Relaxed structures from a DFT study of gaseous SiCl3(OSiMe3); name: trichloro(trimethylsiloxy)silane

They can include metastable forms and fragments. An ion may have rearranged or come apart. Learned potentials proposed many of the starting structures.

The neutral form of SiCl3(OSiMe3) (3 C, 3 Cl, 9 H, 1 O and 2 Si atoms, singlet), relaxed in ωB97X-D3(BJ):
18
pbc="F F F"
Si 1.692 1.877 -0.558
Cl 3.18 0.538 -0.922
Cl 2.053 2.729 1.248
Cl 1.75 3.317 -1.976
C -0.15 -1.583 -1.252
Si -0.433 -0.247 0.01
C -2.24 0.131 0.221
C 0.377 -0.668 1.633
O 0.271 1.158 -0.576
H -0.613 -2.529 -0.929
H 0.926 -1.762 -1.399
H -0.586 -1.305 -2.225
H -2.784 -0.754 0.591
H -2.39 0.949 0.943
H -2.693 0.433 -0.736
H 1.458 -0.839 1.506
H -0.062 -1.587 2.055
H 0.244 0.142 2.367

The cation of SiCl3(OSiMe3) (3 C, 3 Cl, 9 H, 1 O and 2 Si atoms, charge +1, doublet), relaxed in ωB97X-D3(BJ):
18
pbc="F F F"
Si 1.593 2.1 -0.415
Cl 3.342 1.406 0.284
Cl 0.59 3.059 1.055
Cl 1.817 3.256 -2.022
C -0.491 -1.783 -1.363
Si -0.014 -0.486 -0.162
C -1.994 0.38 0.26
C 0.538 -0.901 1.535
O 0.673 0.796 -0.836
H -1.172 -2.522 -0.916
H 0.439 -2.304 -1.656
H -0.941 -1.357 -2.272
H -2.478 -0.487 0.726
H -1.65 1.193 0.912
H -2.293 0.642 -0.762
H 1.559 -1.316 1.451
H -0.107 -1.663 1.998
H 0.588 -0.013 2.181

The anion of SiCl3(OSiMe3) (3 C, 3 Cl, 9 H, 1 O and 2 Si atoms, charge -1, doublet), relaxed in ωB97X-D3(BJ):
18
pbc="F F F"
Si -0.955 2.548 -0.397
Cl -2.794 3.154 0.727
Cl 0.498 3.433 0.879
Cl 0.419 2.269 -2.231
C -0.692 -1.473 1.426
Si -0.051 -0.377 0.043
C 1.746 0.016 0.367
C -0.23 -1.297 -1.577
O -0.99 0.964 0.047
H -1.755 -1.716 1.267
H -0.125 -2.417 1.486
H -0.606 -0.955 2.395
H 1.862 0.536 1.331
H 2.139 0.677 -0.42
H 2.345 -0.91 0.391
H 0.343 -2.24 -1.561
H 0.134 -0.672 -2.405
H -1.288 -1.54 -1.768
